Relaxed crystal structures

C10H2F3 (Amm2), relaxed in r2SCAN:
{"group": "Amm2", "cell": {"a": 5.474, "b": 12.256, "c": 4.244}, "sites": [["C", "2a", 0, 0, 0.3333], ["C", "2a", 0, 0, 0.6669], ["C", "4d", 0, 0.2001, 0.3341], ["C", "4d", 0, 0.2, 0.6672], ["C", "4d", 0, 0.3998, 0.3337], ["C", "4d", 0, 0.4, 0.6672], ["F", "2b", 0.5, 0, 0.7069], ["F", "4e", 0.5, 0.1575, 0.0244], ["H", "4e", 0.5, 0.0915, 0.8872]]}

C14H3F4 (P-6), relaxed in r2SCAN:
{"group": "P-6", "cell": {"a": 6.482, "c": 5.754}, "sites": [["C", "1a", 0, 0, 0], ["C", "1c", "1/3", "2/3", 0], ["C", "3j", 0.2858, 0.8572, 0], ["C", "3j", 0.7144, 0.1429, 0], ["C", "3j", 0.1905, 0.2381, 0], ["C", "3j", 0.4761, 0.0952, 0], ["F", "1b", 0, 0, 0.5], ["F", "3k", 0.3677, 0.3792, 0.5], ["H", "3k", 0.2202, 0.2274, 0.5]]}

YC2 (I4/mmm), relaxed in r2SCAN:
{"group": "I4/mmm", "cell": {"a": 3.676, "c": 6.186}, "sites": [["Y", "2a", 0, 0, 0], ["C", "4e", 0, 0, 0.3955]]}

Ca2YC6 (Immm), relaxed in r2SCAN:
{"group": "Immm", "cell": {"a": 3.772, "b": 11.36, "c": 6.289}, "sites": [["Y", "2a", 0, 0, 0], ["Ca", "4g", 0, 0.3347, 0], ["C", "4i", 0, 0, 0.3994], ["C", "8l", 0, 0.3398, 0.3994]]}

Ca3La2C10 (Immm), relaxed in r2SCAN:
{"group": "Immm", "cell": {"a": 3.903, "b": 19.418, "c": 6.483}, "sites": [["Ca", "2a", 0, 0, 0], ["Ca", "4g", 0, 0.1969, 0], ["La", "4g", 0, 0.3982, 0], ["C", "4i", 0, 0, 0.4011], ["C", "8l", 0, 0.2022, 0.4022], ["C", "8l", 0, 0.4003, 0.4027]]}

Ca3Y2C10 (Immm), relaxed in r2SCAN:
{"group": "Immm", "cell": {"a": 3.757, "b": 18.83, "c": 6.28}, "sites": [["Ca", "2a", 0, 0, 0], ["Ca", "4g", 0, 0.1989, 0], ["Y", "4g", 0, 0.4008, 0], ["C", "4i", 0, 0, 0.3981], ["C", "8l", 0, 0.1952, 0.3992], ["C", "8l", 0, 0.4001, 0.3992]]}

Ca3Y2C10 (C2/m), relaxed in r2SCAN:
{"group": "C2/m", "cell": {"a": 13.025, "b": 3.757, "c": 9.767, "beta": 111.08}, "sites": [["Ca", "2a", 0, 0, 0], ["Ca", "4i", 0.4022, 0, 0.6028], ["Y", "4i", 0.8025, 0, 0.1985], ["C", "4i", 0.1646, 0, 0.2362], ["C", "4i", 0.2458, 0, 0.3563], ["C", "4i", 0.5655, 0, 0.8416], ["C", "4i", 0.6465, 0, 0.9634], ["C", "4i", 0.96, 0, 0.4396]]}

Ca2YC6 (C2/m), relaxed in r2SCAN:
{"group": "C2/m", "cell": {"a": 7.339, "b": 11.313, "c": 7.362, "beta": 118.04}, "sites": [["Ca", "2a", 0, 0, 0], ["Y", "4g", 0, 0.3307, 0], ["Ca", "2d", 0, 0.5, 0.5], ["Ca", "4h", 0, 0.1656, 0.5], ["C", "4i", 0.7888, 0, 0.189], ["C", "4i", 0.6894, 0, 0.2904], ["C", "8j", 0.7993, 0.3302, 0.1936], ["C", "8j", 0.6979, 0.3304, 0.2931]]}

Ca2YC6 (C2/m), relaxed in r2SCAN:
{"group": "C2/m", "cell": {"a": 7.313, "b": 3.774, "c": 9.935, "beta": 98.98}, "sites": [["Y", "2a", 0, 0, 0], ["Ca", "4i", 0.6652, 0, 0.6689], ["C", "4i", 0.2685, 0, 0.8765], ["C", "4i", 0.4042, 0, 0.8107], ["C", "4i", 0.9357, 0, 0.535]]}

Ca2YC6 (C2/m), relaxed in r2SCAN:
{"group": "C2/m", "cell": {"a": 7.207, "b": 3.759, "c": 10.138, "beta": 91.58}, "sites": [["Y", "2a", 0, 0, 0], ["Ca", "4i", 0.7267, 0, 0.6758], ["C", "4i", 0.2931, 0, 0.8797], ["C", "4i", 0.4394, 0, 0.8125], ["C", "4i", 0.062, 0, 0.5443]]}
